Relaxed structures: Pmc21 AlGaN2(010) [wurtzite (10-10)] on Pnma GeS(100)

3 cells of AlGaN2(010) on 3 of GeS(100), with [10-1] along [011]; the film is strained by +4.5% and −4.9% in the plane and +0.2% along its normal. The learned potential PET-MAD placed the film on the substrate, for up to three pairs of terminations. DFT then relaxed up to 6 Å on each side of the interface, with the rest of the substrate held and the rest of the film rigid, and the same atoms of each slab alone.

The strained slab of Pmc21 AlGaN2(010) [wurtzite (10-10)] alone (24 Al, 24 Ga and 48 N atoms), relaxed in r2SCAN+rVV10:
96
Lattice="3.6021 4.4093 0 -7.2042 4.4093 0 0 0 33.6" pbc="T T F"
N 0.372 1.628 6.888
N -0.829 4.567 6.888
N -2.029 7.507 6.888
Ga -1.356 1.136 7.091
Ga -2.556 4.076 7.091
Ga -3.757 7.015 7.091
Al 0.285 3.292 7.646
Al -5.718 4.762 7.646
Al -0.915 6.232 7.646
N -2.701 2.318 7.767
N 2.102 3.788 7.766
N -3.901 5.258 7.766
N -0.284 3.087 9.497
N -6.288 4.556 9.497
N -1.485 6.026 9.497
Al -2.082 2.554 9.578
Al 2.72 4.024 9.578
Al -3.283 5.494 9.578
Ga 0.889 1.831 10.422
Ga -5.114 3.301 10.421
N -3.225 3.824 10.411
Ga -0.311 4.771 10.422
N 1.578 5.294 10.411
N -4.425 6.763 10.411
Ga -1.496 1.092 12.269
N 0.382 1.631 12.297
Ga -2.697 4.032 12.269
N -0.819 4.57 12.297
Ga -3.898 6.971 12.269
N -2.019 7.51 12.297
N -2.684 2.343 13.211
Al 0.31 3.29 13.17
N 2.119 3.813 13.211
Al -5.693 4.76 13.17
N -3.884 5.283 13.211
Al -0.89 6.229 13.17
N -0.283 3.078 14.94
N -6.286 4.548 14.94
N -1.483 6.017 14.94
Al -2.092 2.555 14.982
Al 2.71 4.025 14.982
Al -3.293 5.495 14.982
Ga 0.903 1.827 15.883
Ga -5.1 3.296 15.883
N -3.222 3.835 15.855
Ga -0.297 4.766 15.883
N 1.581 5.305 15.855
N -4.423 6.775 15.855
Ga -1.496 1.092 17.718
N 0.382 1.631 17.746
Ga -2.697 4.032 17.718
N -0.819 4.57 17.746
Ga -3.898 6.971 17.718
N -2.019 7.51 17.746
Al 0.31 3.29 18.619
Al -5.693 4.76 18.619
Al -0.89 6.229 18.619
N -2.684 2.343 18.66
N 2.119 3.813 18.66
N -3.884 5.283 18.66
Al -2.092 2.555 20.431
N -0.283 3.078 20.389
Al 2.71 4.025 20.431
N -6.286 4.548 20.389
Al -3.293 5.495 20.431
N -1.483 6.017 20.389
Ga 0.903 1.827 21.332
Ga -5.1 3.296 21.332
N -3.222 3.835 21.304
Ga -0.297 4.766 21.332
N 1.581 5.305 21.304
N -4.423 6.775 21.304
Ga -1.514 1.092 23.175
N 0.374 1.621 23.191
Ga -2.715 4.031 23.175
N -0.826 4.561 23.191
Ga -3.916 6.971 23.175
N -2.027 7.5 23.191
Al 0.32 3.291 24.016
Al -5.684 4.761 24.016
Al -0.881 6.231 24.016
N -2.683 2.35 24.106
N 2.12 3.82 24.106
N -3.884 5.29 24.106
N -0.296 3.063 25.831
N -6.3 4.533 25.831
N -1.497 6.003 25.831
Al -2.107 2.557 25.948
Al 2.696 4.027 25.948
Al -3.308 5.497 25.948
Ga 1.051 1.884 26.495
Ga -4.952 3.354 26.495
Ga -0.15 4.824 26.495
N -3.22 3.834 26.713
N 1.583 5.304 26.713
N -4.42 6.773 26.713
